Relaxed structures: P63/mcm Sc5Si3(0001) on P63/mmc Mg(0001)

3 cells of Sc5Si3(0001) on 19 of Mg(0001), with [01-10] along [7-810]; the film is strained by +0.3% and +0.3% in the plane and +0.0% along its normal. The learned potential PET-MAD placed the film on the substrate, for up to three pairs of terminations. DFT then relaxed up to 6 Å on each side of the interface, with the rest of the substrate held and the rest of the film rigid, and the same atoms of each slab alone.

The strained slab of P63/mcm Sc5Si3(0001) alone (60 Sc and 36 Si atoms), relaxed in r2SCAN+rVV10:
96
Lattice="-1.5709 -13.6042 0 10.9962 -8.1625 0 0 0 23.04" pbc="T T F"
Si 7.695 -17.575 6.515
Sc 5.921 -15.587 6.527
Si 3.505 -14.465 6.516
Si 7.62 -13.3 6.516
Sc 10.228 -12.758 6.526
Si -0.235 -12.393 6.516
Sc 2.374 -11.851 6.526
Sc 7.384 -10.646 6.527
Si 4.553 -10.319 6.515
Sc -0.471 -9.739 6.527
Sc 10.634 -9.239 6.527
Sc 2.78 -8.332 6.527
Si 8.218 -8.116 6.516
Si 0.364 -7.209 6.517
Si 4.478 -6.044 6.516
Sc 7.086 -5.503 6.526
Sc 4.242 -3.391 6.527
Si 1.412 -3.064 6.515
Sc 8.368 -19.95 7.681
Sc 8.891 -15.417 7.68
Sc 1.037 -14.51 7.68
Sc 5.227 -12.695 7.681
Sc 5.75 -8.161 7.68
Sc 2.085 -5.439 7.681
Si 9.451 -17.778 9.275
Sc 6.619 -17.451 9.271
Sc 3.936 -15.46 9.272
Si 6.567 -14.719 9.275
Si -1.288 -13.812 9.275
Si 2.803 -12.843 9.272
Sc 8.266 -12.43 9.271
Sc 0.411 -11.523 9.271
Si 6.309 -10.523 9.275
Sc 3.477 -10.195 9.271
Sc 8.649 -9.111 9.272
Sc 0.795 -8.204 9.272
Si 3.425 -7.463 9.275
Si 7.516 -6.494 9.272
Si -0.338 -5.587 9.272
Sc 5.124 -5.174 9.271
Si 3.167 -3.267 9.275
Sc 0.335 -2.94 9.271
Sc 8.366 -19.951 10.719
Sc 8.893 -15.414 10.718
Sc 1.039 -14.507 10.718
Sc 5.224 -12.695 10.719
Sc 5.751 -8.159 10.718
Sc 2.083 -5.44 10.719
Sc 5.856 -15.678 12.136
Sc 10.185 -12.657 12.136
Sc 2.33 -11.75 12.136
Sc 7.494 -10.661 12.136
Sc -0.36 -9.754 12.136
Sc 10.569 -9.33 12.136
Sc 2.715 -8.423 12.136
Sc 7.043 -5.401 12.136
Sc 4.353 -3.406 12.136
Si 7.779 -17.584 12.187
Si 3.473 -14.391 12.189
Si 7.57 -13.369 12.186
Si -0.285 -12.462 12.186
Si 4.638 -10.328 12.187
Si 8.185 -8.042 12.189
Si 0.331 -7.135 12.189
Si 4.428 -6.113 12.186
Si 1.496 -3.073 12.187
Sc 8.369 -19.95 13.633
Sc 8.893 -15.418 13.631
Sc 1.038 -14.511 13.631
Sc 5.227 -12.695 13.633
Sc 5.751 -8.163 13.631
Sc 2.086 -5.439 13.633
Sc 6.629 -17.451 14.896
Sc 3.931 -15.449 14.899
Sc 8.259 -12.436 14.896
Sc 0.405 -11.529 14.896
Sc 3.487 -10.195 14.896
Sc 8.644 -9.1 14.899
Sc 0.79 -8.193 14.899
Sc 5.117 -5.18 14.896
Sc 0.346 -2.94 14.896
Si 9.408 -17.772 15.169
Si 6.59 -14.688 15.159
Si -1.264 -13.781 15.159
Si 2.82 -12.878 15.16
Si 6.266 -10.516 15.169
Si 3.449 -7.432 15.159
Si 7.532 -6.529 15.16
Si -0.322 -5.622 15.16
Si 3.124 -3.26 15.169
Sc 8.372 -19.955 16.495
Sc 8.895 -15.405 16.494
Sc 1.04 -14.498 16.494
Sc 5.231 -12.7 16.495
Sc 5.753 -8.149 16.494
Sc 2.089 -5.444 16.495
